Relaxed structures: Cs2CaI3Cl

In Cs2CaI3Cl, every Ca atom was replaced by Mg, Zn or Sr. Each began in the structure of Cs2CaI3Cl, and the atoms and the lattice relaxed within its symmetry.

Cs2CaI3Cl (Immm), relaxed in r2SCAN+D4:
{"group": "Immm", "cell": {"a": 5.37, "b": 6.108, "c": 19.559}, "sites": [["Ca", "2a", 0, 0, 0], ["Cl", "2b", 0, 0.5, 0.5], ["Cs", "4i", 0, 0, 0.3572], ["I", "2d", 0, 0.5, 0], ["I", "4i", 0, 0, 0.1614]]}

Cs2MgI3Cl (Immm), relaxed in r2SCAN+D4:
{"group": "Immm", "cell": {"a": 5.087, "b": 5.909, "c": 19.217}, "sites": [["Cl", "2b", 0, 0.5, 0.5], ["Cs", "4i", 0, 0, 0.3557], ["I", "2d", 0, 0.5, 0], ["I", "4i", 0, 0, 0.1543], ["Mg", "2a", 0, 0, 0]]}

Cs2ZnI3Cl (Immm), unstable to distortion according to a learned potential, relaxed in r2SCAN+D4:
{"group": "Immm", "cell": {"a": 5.265, "b": 5.77, "c": 18.579}, "sites": [["Cl", "2b", 0, 0.5, 0.5], ["Cs", "4i", 0, 0, 0.3597], ["I", "2d", 0, 0.5, 0], ["I", "4i", 0, 0, 0.1505], ["Zn", "2a", 0, 0, 0]]}

Cs2SrI3Cl (Immm), unstable to distortion according to a learned potential, relaxed in r2SCAN+D4:
{"group": "Immm", "cell": {"a": 5.607, "b": 6.329, "c": 19.727}, "sites": [["Cl", "2b", 0, 0.5, 0.5], ["Cs", "4i", 0, 0, 0.3585], ["I", "2d", 0, 0.5, 0], ["I", "4i", 0, 0, 0.1659], ["Sr", "2a", 0, 0, 0]]}

Cs2SrI3Cl (Immm), held on the lattice of Cs2CaI3Cl, relaxed in r2SCAN:
{"group": "Immm", "cell": {"a": 5.395, "b": 6.141, "c": 19.674}, "sites": [["Cl", "2b", 0, 0.5, 0.5], ["Cs", "4i", 0, 0, 0.3571], ["I", "2d", 0, 0.5, 0], ["I", "4i", 0, 0, 0.1666], ["Sr", "2a", 0, 0, 0]]}

Cs2SrI3Cl (Immm), held on the lattice of Cs2CaI3Cl, relaxed in PBEsol:
{"group": "Immm", "cell": {"a": 5.325, "b": 6.049, "c": 19.288}, "sites": [["Cl", "2b", 0, 0.5, 0.5], ["Cs", "4i", 0, 0, 0.3575], ["I", "2d", 0, 0.5, 0], ["I", "4i", 0, 0, 0.1672], ["Sr", "2a", 0, 0, 0]]}

Cs2SrI3Cl (Immm), held on the lattice of Cs2CaI3Cl, relaxed in r2SCAN+D4:
{"group": "Immm", "cell": {"a": 5.37, "b": 6.108, "c": 19.559}, "sites": [["Cl", "2b", 0, 0.5, 0.5], ["Cs", "4i", 0, 0, 0.3573], ["I", "2d", 0, 0.5, 0], ["I", "4i", 0, 0, 0.1671], ["Sr", "2a", 0, 0, 0]]}
